Relaxed structures from a DFT study of an O vacancy near the interface of SiO2 on the polar faces of 4H-SiC

They can include metastable forms and reference structures, such as a clean host or a free molecule. Learned potentials proposed many of the starting structures, and made any amorphous part.

A periodic cell (C182H16O125Si240), relaxed in HSE06:
563
Lattice="10.6704 11.089 0 -11.524 11.089 0 -0.8096 0.6209 25.9901" pbc="T T T"
C 4.057 4.638 0.514
C 3.625 15.716 0.51
C 3.167 7.627 0.636
C 2.734 18.709 0.63
C 0.967 5.303 0.733
C -4.948 6.86 0.703
C 6.154 6.863 0.715
C -2.826 9.032 0.705
C 8.273 9.03 0.716
C 7.536 12.137 0.745
C -6.586 12.725 0.653
C 4.512 12.719 0.663
C 0.533 16.386 0.729
C 1.887 2.381 0.769
C -1.085 3.054 0.804
C -1.916 6.071 0.813
C 0.183 8.291 0.814
C -5.792 9.816 0.778
C 5.306 9.816 0.793
C -8.778 10.56 0.763
C 2.318 10.563 0.77
C -0.674 11.209 0.763
C 10.424 11.203 0.781
C -3.562 12.131 0.752
C 1.46 13.469 0.772
C -1.508 14.135 0.795
C -4.493 14.977 0.79
C 6.603 14.98 0.787
C -2.347 17.151 0.824
C -0.248 19.377 0.812
Si 2.75 5.854 1.181
Si -7.896 13.988 1.239
Si 3.201 13.983 1.244
Si 2.318 16.936 1.174
Si -6.227 8.084 1.331
Si 4.874 8.086 1.342
Si -4.065 10.323 1.28
Si 7.034 10.327 1.282
Si -5.79 16.218 1.303
Si 5.303 16.216 1.296
Si 1.466 19.906 1.349
Si 0.607 3.58 1.395
Si -2.363 4.322 1.399
Si -0.229 6.587 1.446
Si -3.249 7.322 1.351
Si 1.894 8.82 1.353
Si -1.118 9.502 1.378
Si -7.062 11.044 1.363
Si 4.035 11.042 1.375
Si -10.063 11.75 1.389
Si 1.032 11.752 1.389
Si -4.929 13.264 1.364
Si 6.17 13.266 1.366
Si 0.179 14.666 1.396
Si -2.789 15.404 1.404
Si -0.658 17.672 1.445
Si -3.674 18.41 1.363
Si -1.544 20.589 1.388
Si -1.892 12.452 1.51
Si 9.206 12.456 1.51
C 2.749 5.843 3.131
C 2.32 16.93 3.127
C -3.225 7.32 3.234
C -6.223 8.072 3.216
C 4.876 8.072 3.224
C 1.904 8.806 3.239
C -4.066 10.311 3.196
C 7.033 10.313 3.2
C -7.063 11.035 3.242
C -4.931 13.239 3.247
C 6.167 13.241 3.248
C -7.904 13.987 3.167
C 3.193 13.985 3.17
C -5.798 16.2 3.202
C 5.297 16.2 3.198
C -3.65 18.408 3.243
C 1.476 19.894 3.235
C 0.619 3.609 3.271
C -2.364 4.358 3.27
C -0.223 6.572 3.296
C -1.1 9.523 3.26
C 4.034 11.035 3.251
C -10.055 11.756 3.267
C 1.04 11.756 3.267
C -1.922 12.475 3.342
C 9.175 12.477 3.343
C 0.191 14.696 3.271
C -2.789 15.442 3.273
C -0.651 17.66 3.296
C -1.526 20.61 3.267
Si 2.341 4.126 3.825
Si 4.446 6.341 3.828
Si -4.51 8.571 3.837
Si 6.59 8.573 3.841
Si -6.216 14.476 3.848
Si 4.881 14.477 3.848
Si 1.913 15.214 3.825
Si 4.018 17.43 3.823
Si 0.211 1.895 3.927
Si -0.654 4.844 3.896
Si -3.663 5.595 3.856
Si 1.495 7.072 3.856
Si -1.519 7.805 3.889
Si -7.493 9.307 3.866
Si 3.605 9.307 3.871
Si 0.616 10.026 3.884
Si -2.374 10.749 3.903
Si 8.725 10.751 3.906
Si -5.355 11.516 3.865
Si 5.743 11.518 3.869
Si -8.339 12.267 3.859
Si 2.757 12.267 3.862
Si -0.217 12.983 3.928
Si -3.227 13.72 3.898
Si 7.871 13.723 3.897
Si -1.08 15.932 3.898
Si -4.088 16.683 3.859
Si 1.068 18.16 3.853
Si -1.945 18.893 3.894
Si 0.191 21.115 3.885
C 2.343 4.125 5.735
C -3.658 5.596 5.747
C 4.452 6.344 5.73
C 1.492 7.073 5.749
C -4.51 8.565 5.735
C 6.588 8.566 5.738
C -6.213 14.469 5.746
C 4.884 14.47 5.747
C 1.916 15.214 5.735
C -4.083 16.684 5.748
C 4.024 17.433 5.727
C 1.066 18.162 5.748
C 0.201 1.897 5.799
C -0.656 4.849 5.773
C -1.515 7.808 5.77
C -7.491 9.304 5.76
C 3.606 9.305 5.763
C 0.619 10.029 5.776
C -2.376 10.753 5.781
C 8.723 10.754 5.784
C -5.356 11.505 5.756
C 5.742 11.506 5.758
C -8.34 12.261 5.761
C 2.756 12.262 5.762
C -0.227 12.985 5.799
C -3.229 13.72 5.775
C 7.869 13.721 5.775
C -1.082 15.938 5.773
C -1.94 18.896 5.774
C 0.194 21.118 5.777
Si 0.64 3.628 6.382
Si -2.371 4.362 6.375
Si 2.762 5.844 6.383
Si -0.217 6.579 6.371
Si -3.235 7.328 6.362
Si -6.215 8.067 6.371
Si 4.883 8.067 6.372
Si 1.906 8.798 6.39
Si -1.088 9.531 6.4
Si -4.084 10.276 6.397
Si 7.014 10.278 6.399
Si -7.061 11.025 6.391
Si 4.036 11.026 6.393
Si -10.042 11.757 6.405
Si 1.054 11.757 6.405
Si -1.946 12.483 6.387
Si 9.151 12.484 6.388
Si -4.941 13.225 6.379
Si 6.158 13.227 6.38
Si -7.912 13.981 6.388
Si 3.185 13.982 6.389
Si 0.213 14.717 6.382
Si -2.797 15.449 6.374
Si -5.796 16.2 6.361
Si 5.301 16.201 6.361
Si 2.335 16.933 6.383
Si -0.643 17.667 6.372
Si -3.661 18.417 6.363
Si 1.48 19.887 6.39
Si -1.514 20.62 6.401
C -0.213 6.583 8.245
C -3.237 7.334 8.237
C -2.793 15.447 8.249
C -5.799 16.202 8.242
C 5.298 16.203 8.243
C -0.638 17.672 8.246
C -3.662 18.423 8.237
C 0.645 3.629 8.258
C -2.367 4.359 8.251
C 2.759 5.842 8.279
C -6.212 8.065 8.265
C 4.886 8.066 8.265
C -9.19 8.798 8.28
C 1.907 8.798 8.279
C -1.086 9.536 8.282
C -4.084 10.28 8.287
C 7.014 10.281 8.289
C -7.063 11.021 8.287
C 4.035 11.023 8.288
C -10.044 11.759 8.294
C 1.053 11.759 8.293
C -1.947 12.48 8.257
C 9.15 12.481 8.259
C -4.944 13.215 8.259
C 6.154 13.216 8.262
C -7.911 13.974 8.285
C 3.187 13.975 8.286
C 0.219 14.718 8.258
C 2.333 16.932 8.279
C -1.512 20.625 8.284
Si -1.057 3.106 8.85
Si -1.935 6.116 8.824
Si -1.483 14.194 8.847
Si -4.533 14.947 8.833
Si 6.564 14.948 8.836
Si -2.361 17.205 8.823
Si 1.052 5.347 8.91
Si -4.934 6.832 8.889
Si -7.908 7.566 8.917
Si 3.189 7.567 8.915
Si 0.198 8.301 8.9
Si -2.801 9.046 8.903
Si -5.789 9.784 8.923
Si 5.309 9.786 8.923
Si -8.764 10.523 8.918
Si 2.333 10.524 8.916
Si -11.761 11.267 8.909
Si -0.664 11.266 8.908
Si -3.65 12.007 8.915
Si 7.448 12.008 8.918
Si -6.642 12.74 8.941
Si 4.456 12.742 8.942
Si -9.614 13.491 8.925
Si 1.484 13.491 8.925
Si -7.491 15.697 8.916
Si 3.607 15.698 8.918
Si 0.627 16.436 8.91
Si -5.36 17.922 8.887
Si -0.228 19.391 8.902
Si -3.227 20.136 8.904
C -1.045 3.093 10.709
C -1.935 6.121 10.671
C -1.47 14.181 10.705
C -4.541 14.937 10.681
C 6.556 14.938 10.685
C -2.361 17.211 10.669
C 1.051 5.343 10.817
C -4.932 6.831 10.785
C -7.904 7.567 10.822
C 3.194 7.568 10.818
C 0.195 8.295 10.789
C -2.802 9.045 10.796
C -5.788 9.783 10.827
C 5.31 9.786 10.825
C -8.768 10.524 10.806
C 2.33 10.525 10.803
C -11.765 11.275 10.799
C -0.667 11.274 10.797
C -3.646 12.011 10.823
C 7.451 12.013 10.827
C -9.616 13.499 10.829
C 1.482 13.499 10.828
C -7.486 15.698 10.82
C 3.612 15.699 10.823
C 0.626 16.431 10.816
C -5.358 17.92 10.78
C -0.232 19.385 10.791
C -3.228 20.136 10.797
C -6.645 12.738 10.869
C 4.453 12.741 10.869
Si -2.365 4.355 11.091
Si -2.791 15.443 11.085
Si -5.327 5.094 11.39
Si 2.763 5.844 11.448
Si -0.258 6.562 11.395
Si -3.215 7.3 11.387
Si -9.2 8.799 11.421
Si 1.898 8.8 11.416
Si -1.084 9.542 11.393
Si -4.077 10.28 11.439
Si 7.02 10.281 11.443
Si -10.052 11.765 11.409
Si 1.046 11.764 11.405
Si -4.918 13.254 11.447
Si -5.753 16.183 11.382
Si -0.684 17.65 11.393
Si -3.642 18.388 11.384
Si -1.51 20.632 11.395
Si -1.51 1.425 11.456
Si 0.603 3.622 11.455
Si -6.197 8.06 11.467
Si 4.902 8.062 11.46
Si -7.074 10.997 11.486
Si 4.024 11 11.482
Si -1.937 12.514 11.45
Si 6.178 13.255 11.452
Si -7.923 13.991 11.5
Si 3.173 13.992 11.501
Si 0.177 14.711 11.454
Si 2.337 16.932 11.454
C -2.359 4.338 12.814
C -2.785 15.427 12.807
C -5.281 5.082 13.27
C 2.782 5.859 13.349
C -0.286 6.532 13.295
C -3.197 7.268 13.282
C -9.22 8.795 13.296
C 1.879 8.796 13.288
C -1.08 9.556 13.261
C -4.077 10.28 13.326
C 7.02 10.28 13.332
C -10.047 11.766 13.264
C 1.05 11.766 13.259
C -5.707 16.172 13.259
C -0.711 17.618 13.291
C -3.623 18.357 13.276
C -1.507 20.645 13.264
C -1.515 1.45 13.434
C 0.562 3.625 13.406
C -6.18 8.054 13.41
C 4.92 8.057 13.399
C -7.075 10.978 13.414
C 4.023 10.982 13.406
C -1.942 12.54 13.424
C -4.903 13.269 13.375
C 6.193 13.27 13.383
C 0.135 14.714 13.405
C 2.355 16.946 13.357
C -7.942 14.012 13.462
C 3.153 14.012 13.463
Si -0.904 4.792 13.841
Si -3.46 5.436 13.79
Si -1.502 7.814 13.845
Si -1.332 15.88 13.838
Si -3.886 16.525 13.783
Si -1.927 18.899 13.838
Si -2.742 2.881 13.873
Si -6.547 6.296 13.924
Si 4.552 6.299 13.908
Si 1.421 7.072 13.889
Si -10.48 10.046 13.885
Si 0.618 10.046 13.878
Si -2.368 10.773 13.926
Si 8.73 10.77 13.935
Si -3.168 13.971 13.865
Si 0.993 18.158 13.894
Si 0.225 1.872 13.993
Si 2.243 4.199 14.037
Si -4.434 8.526 13.96
Si 6.665 8.524 13.958
Si -7.545 9.209 14.046
Si 3.556 9.216 14.029
Si -5.349 11.523 13.968
Si 5.746 11.523 13.973
Si -8.363 12.236 13.963
Si 2.734 12.237 13.96
Si -0.202 12.961 13.984
Si -6.174 14.506 13.953
Si 4.919 14.505 13.963
Si 1.813 15.286 14.046
C -2.378 4.407 15.13
C -2.805 15.496 15.124
H 1.265 7.145 15.337
H 0.836 18.224 15.342
O 4.78 6.166 15.535
O -1.56 7.943 15.476
O -10.428 10.214 15.53
O 0.67 10.213 15.522
O -1.98 19.019 15.467
O 1.976 4.497 15.65
O -6.326 6.156 15.554
O 6.997 8.55 15.589
O -4.106 8.564 15.59
O 3.327 8.944 15.646
O -2.36 10.511 15.555
O 8.739 10.496 15.565
O -5.42 11.559 15.586
O 5.654 11.554 15.59
O -8.574 12.114 15.591
O 2.523 12.118 15.588
O -0.001 12.743 15.642
O -5.999 14.728 15.581
O 5.072 14.719 15.594
O 0.43 1.657 15.652
O -7.784 8.915 15.662
O 1.545 15.576 15.661
Si -2.61 9.003 16.126
Si -3.03 20.072 16.126
H -2.395 4.448 16.215
Si -9.996 11.631 16.223
Si 1.1 11.632 16.212
H -2.822 15.538 16.209
Si -6.346 16.012 16.502
Si 4.731 15.999 16.525
H -1.155 12.876 17.017
H -0.703 1.819 17.07
Si 2.394 5.144 17.084
O 2.451 6.758 17.085
Si -8.038 8.228 17.129
Si 3.082 8.254 17.107
Si 1.937 16.204 17.115
O 1.979 17.825 17.123
Si -5.328 11.853 17.157
Si 5.802 11.854 17.158
O -4.096 12.85 17.425
O 7.019 12.893 17.357
O 3.424 15.649 17.407
O -7.654 15.654 17.379
O -5.273 16.405 17.635
O -4.858 5.275 17.662
O -2.352 8.958 17.693
O -6.675 12.593 17.688
O -2.752 19.99 17.69
O -6.579 8.161 17.808
O 4.542 8.206 17.785
O -9.866 11.493 17.823
O 1.223 11.49 17.811
O 4.457 12.549 17.754
O -1.072 1.613 17.938
O -5.1 10.413 17.871
O 6.088 10.417 17.863
O -1.504 12.699 17.899
O -9.004 9.105 18.09
O 2.083 9.099 18.06
O 1.505 4.608 18.323
O 1.042 15.628 18.337
Si -2.892 13.311 18.393
Si 8.187 13.288 18.402
O -2.835 14.94 18.437
O -2.394 3.824 18.543
Si 5.591 9.077 18.633
Si -5.555 9.066 18.651
O -2.147 6.548 18.821
O -2.528 17.573 18.845
Si 1.487 10.324 18.933
Si -2.722 8.058 18.978
Si -9.592 10.34 18.959
Si -3.123 19.078 18.967
O -4.737 19.158 19.037
O -4.333 8.094 19.051
Si -6.995 13.337 19.096
Si 4.095 13.303 19.148
Si -5.685 16.164 19.223
Si -5.259 5.044 19.256
O 2.522 13.648 19.27
O -8.556 13.705 19.282
O -6.085 14.614 19.379
O 5.002 14.586 19.427
Si -2.431 5.111 19.532
Si -2.865 16.136 19.53
Si 1.872 3.735 19.651
H -6.307 5.948 19.72
O 0.081 10.038 19.663
Si 1.379 14.717 19.656
H -6.734 17.066 19.686
O -0.326 21.128 19.688
O 7.792 12.562 19.795
O -3.191 12.735 19.874
O -6.26 9.543 20.008
O 4.879 9.564 19.982
O -3.921 5.242 20.145
O -4.356 16.333 20.125
O 0.509 3.051 20.191
O -8.554 10.708 20.174
O 2.525 10.654 20.154
O -6.515 12.276 20.203
O 0.024 13.991 20.18
O -2.12 8.776 20.283
O 4.529 12.26 20.294
O -2.495 19.753 20.275
O -1.35 4.873 20.701
Si -6.989 10.813 20.661
Si 4.071 10.766 20.668
O -1.889 15.722 20.742
Si -0.99 9.784 20.844
Si -1.407 20.793 20.84
O 2.43 4.681 20.874
O 1.921 15.631 20.904
Si -0.521 3.624 21.314
Si 8.277 12.262 21.299
Si -1.062 14.44 21.341
O 9.3 11.002 21.357
O -1.696 11.143 21.386
Si -2.63 12.49 21.374
O -1.545 2.476 21.765
O 1.048 6.719 21.762
O 0.543 17.648 21.789
O -0.251 9.032 22.074
O -0.641 20.052 22.062
Si 1.657 5.272 22.176
O 4.539 10.671 22.216
O -6.428 10.803 22.182
O 6.942 12.019 22.208
Si 1.125 16.187 22.205
O -4.007 12.24 22.279
O 0.422 4.24 22.5
O -0.1 15.129 22.508
Si 0.19 7.655 22.764
Si -0.245 18.665 22.765
Si 5.64 11.523 23.062
Si -5.341 11.654 23.055
O -1.126 6.806 23.226
O -1.593 17.877 23.238
O 2.538 5.535 23.508
O 2.03 16.452 23.53
O 4.804 12.644 23.837
O -6.232 12.727 23.851
O 1.142 7.94 24.048
O 0.733 18.948 24.031
O -2.267 4.471 24.131
O -2.71 15.53 24.119
O -7.449 14.797 24.233
O -1.352 2.037 24.344
O -6.077 6.014 24.299
O -7.171 8.215 24.278
O 3.934 8.187 24.289
O -4.445 8.267 24.297
O -8.764 10.094 24.324
O -4.854 10.709 24.261
O 6.178 10.655 24.301
O -11.098 11.283 24.348
O 0.014 11.281 24.342
O -1.804 13.099 24.271
O 3.756 14.788 24.263
O -6.448 17.084 24.331
O -4.848 19.339 24.305
O 2.388 10.127 24.353
O -2.343 10.337 24.364
O -8.851 12.641 24.365
O 2.216 12.685 24.387
O -2.804 21.464 24.366
Si -1.507 5.887 24.491
Si -1.962 16.95 24.497
Si 3.226 16.24 24.608
Si -7.853 16.276 24.616
Si -5.801 7.524 24.826
Si 5.317 7.517 24.839
Si -8.675 8.549 24.767
Si 2.439 8.571 24.778
Si -3.771 9.679 24.837
Si -7.42 13.301 24.755
Si 3.676 13.289 24.767
Si 7.319 9.674 24.852
Si -9.596 11.322 24.911
Si 1.511 11.336 24.92
Si -1.461 11.623 24.89
Si 9.63 11.637 24.91
Si -2.307 3.131 25.072
Si -2.729 14.195 25.065
O -0.101 5.676 25.312
O -0.551 16.746 25.312
O -2.548 6.773 25.371
O -4.066 13.217 25.371
O 7.012 13.243 25.362
O -3.004 17.825 25.38
H 0.995 3.011 25.664
H -0.644 8.864 25.71
H -6.626 10.449 25.674
H 4.466 10.449 25.691
H 0.571 14.102 25.668
H -5.271 15.586 25.686
H 5.819 15.583 25.683
H -1.081 19.954 25.708
